Relaxed surfaces of Ga2Mn3Fe3 (P-6m2)

Miller indices refer to the conventional cell with roughly a = 5.3 Å, c = 4.3 Å. A slab's termination, or an adsorbate's site, needn't be the most stable one. Unless it was free, the lattice is the bulk crystal's, which may come from another functional.

A (10-10) slab (9 Fe, 6 Ga and 9 Mn atoms, net moment 56.4 μB), relaxed in r2SCAN with the first 8 atoms held:
24
Lattice="4.3378 0 0 0 5.3266 0 0 0 26.5827" pbc="T T F"
Fe 2.169 0 11.803
Ga 2.169 2.663 11.753
Mn 0 1.333 12.521
Mn 0 3.994 12.521
Fe 2.169 1.288 14.035
Fe 2.169 4.038 14.035
Mn 0 0 14.83
Ga 0 2.663 14.828
Ga 2.169 0 7.191
Fe 2.169 2.663 7.581
Mn 0 1.295 7.809
Mn 0 4.032 7.809
Fe 2.169 1.308 9.563
Fe 2.169 4.019 9.563
Mn 0 2.663 10.144
Ga 0 0 10.203
Ga 2.169 0 16.374
Fe 2.169 2.663 16.357
Mn 0 1.347 17.176
Mn 0 3.98 17.176
Fe 2.169 1.394 18.602
Fe 2.169 3.933 18.602
Ga 0 0 19.423
Mn 0 2.663 19.668

A (0001) slab (9 Fe, 6 Ga and 9 Mn atoms, net moment 57.2 μB), relaxed in r2SCAN with the first 8 atoms held:
24
Lattice="5.3266 0 0 -2.6633 4.613 0 0 0 25.1244" pbc="T T F"
Mn 1.333 0.77 11.478
Mn 3.994 0.77 11.478
Ga 0 3.075 11.478
Mn 2.663 3.074 11.478
Fe 0 1.488 13.647
Ga 2.663 1.538 13.647
Fe -1.375 3.869 13.647
Fe 1.375 3.869 13.647
Mn 1.345 0.777 7.115
Mn 3.982 0.777 7.115
Ga 0 3.075 7.141
Mn 2.663 3.06 7.115
Fe 0 1.482 9.319
Ga 2.663 1.538 9.327
Fe -1.38 3.872 9.319
Fe 1.38 3.872 9.319
Ga 0 3.075 15.729
Mn 1.329 0.767 15.862
Mn 3.997 0.767 15.862
Mn 2.663 3.078 15.862
Fe 0 1.618 17.899
Fe -1.262 3.804 17.899
Fe 1.262 3.804 17.899
Ga 2.663 1.538 18.137

A (20-21) slab (18 Fe, 12 Ga and 18 Mn atoms, net moment 114.5 μB), relaxed in r2SCAN with the first 16 atoms held:
48
Lattice="5.3266 0 0 2.6633 9.8257 0 0 0 24.8465" pbc="T T F"
Mn 1.33 2.026 11.213
Mn 3.996 2.026 11.213
Ga 2.663 6.938 11.214
Mn 5.327 6.937 11.215
Fe 4.038 9.226 11.531
Fe 6.615 9.226 11.531
Fe 2.663 4.278 11.597
Ga 5.327 4.301 11.553
Mn 3.996 5.856 13.249
Mn 6.657 5.856 13.249
Mn 2.663 0.942 13.251
Ga 5.327 0.942 13.25
Fe 1.375 3.23 13.568
Fe 3.952 3.23 13.568
Fe 2.663 8.108 13.634
Ga 5.327 8.131 13.59
Mn 2.663 9.056 6.936
Mn 1.337 4.146 7.064
Mn 3.989 4.146 7.064
Ga 5.327 9.197 7.175
Ga 2.663 6.401 7.467
Fe 1.302 1.456 7.644
Fe 4.025 1.456 7.644
Fe 5.327 6.319 7.734
Mn 3.986 8.023 9.119
Mn 6.668 8.023 9.119
Ga 2.663 3.097 9.158
Mn 5.327 3.124 9.167
Ga 5.327 0.43 9.563
Fe 2.663 0.45 9.636
Fe 3.992 5.354 9.569
Fe 6.662 5.354 9.569
Mn 2.663 4.747 15.308
Ga 5.327 4.747 15.287
Mn 3.984 9.665 15.311
Mn 6.669 9.665 15.311
Ga 2.663 2.159 15.647
Fe 5.327 2.162 15.631
Fe 3.971 7.053 15.59
Fe 6.682 7.053 15.59
Ga 5.327 8.659 17.384
Fe 1.24 1.049 17.473
Fe 4.087 1.049 17.473
Mn 1.306 3.664 17.481
Mn 4.021 3.664 17.481
Fe 5.327 6.14 17.472
Mn 2.663 8.468 17.511
Ga 2.663 5.885 17.67

A (30-31) slab (24 Fe, 16 Ga and 24 Mn atoms, net moment 153 μB), relaxed in r2SCAN with the first 24 atoms held:
64
Lattice="5.3266 0 0 2.6633 13.8067 0 0 0 25.1517" pbc="T T F"
Fe 1.375 4.343 10.74
Fe 3.952 4.343 10.74
Mn 2.663 2.033 10.765
Ga 5.327 2.033 10.764
Mn 3.996 10.981 11.488
Mn 6.657 10.981 11.488
Fe 2.663 13.266 11.536
Ga 5.327 13.282 11.489
Mn 2.663 6.121 12.215
Ga 5.327 6.122 12.213
Fe 3.952 8.431 12.19
Fe 6.701 8.431 12.19
Mn 1.333 1.263 12.937
Mn 3.994 1.263 12.937
Ga 2.663 3.564 12.938
Fe 5.327 3.547 12.985
Fe 3.952 12.52 13.639
Fe 6.701 12.52 13.639
Mn 2.663 10.21 13.664
Ga 5.327 10.21 13.663
Mn 1.333 5.352 14.386
Mn 3.994 5.352 14.386
Fe 5.327 7.636 14.434
Ga 2.663 7.652 14.387
Mn 3.978 12.412 7.052
Mn 6.676 12.412 7.052
Ga 5.326 0.892 7.17
Fe 2.663 0.737 7.52
Mn 5.327 7.596 7.66
Ga 2.663 7.761 7.877
Fe 4.016 9.889 8.048
Fe 6.637 9.89 8.046
Mn 1.316 2.794 8.488
Mn 4.011 2.795 8.488
Ga 5.327 5.078 8.577
Fe 2.664 5.089 8.763
Ga 2.663 11.737 9.302
Mn 5.327 11.781 9.288
Fe 1.308 0.208 9.433
Fe 4.019 0.208 9.433
Mn 4.003 6.904 9.979
Mn 6.651 6.904 9.98
Ga 5.327 9.172 10.092
Fe 2.663 9.195 10.159
Ga 2.663 0.468 15.119
Mn 5.327 0.467 15.132
Fe 1.314 2.8 15.094
Fe 4.012 2.8 15.094
Mn 4.007 9.405 15.845
Mn 6.646 9.405 15.845
Fe 5.327 11.763 15.848
Ga 2.663 11.757 15.854
Fe 4.05 6.886 16.484
Fe 6.602 6.885 16.485
Ga 2.663 4.649 16.6
Mn 5.325 4.52 16.793
Fe 2.663 2.162 17.082
Ga 5.326 1.947 17.294
Mn 4.02 13.521 17.449
Mn 6.632 13.521 17.449
Fe 4.061 10.89 17.825
Fe 6.592 10.889 17.824
Ga 2.663 8.622 17.985
Mn 5.326 8.486 18.19
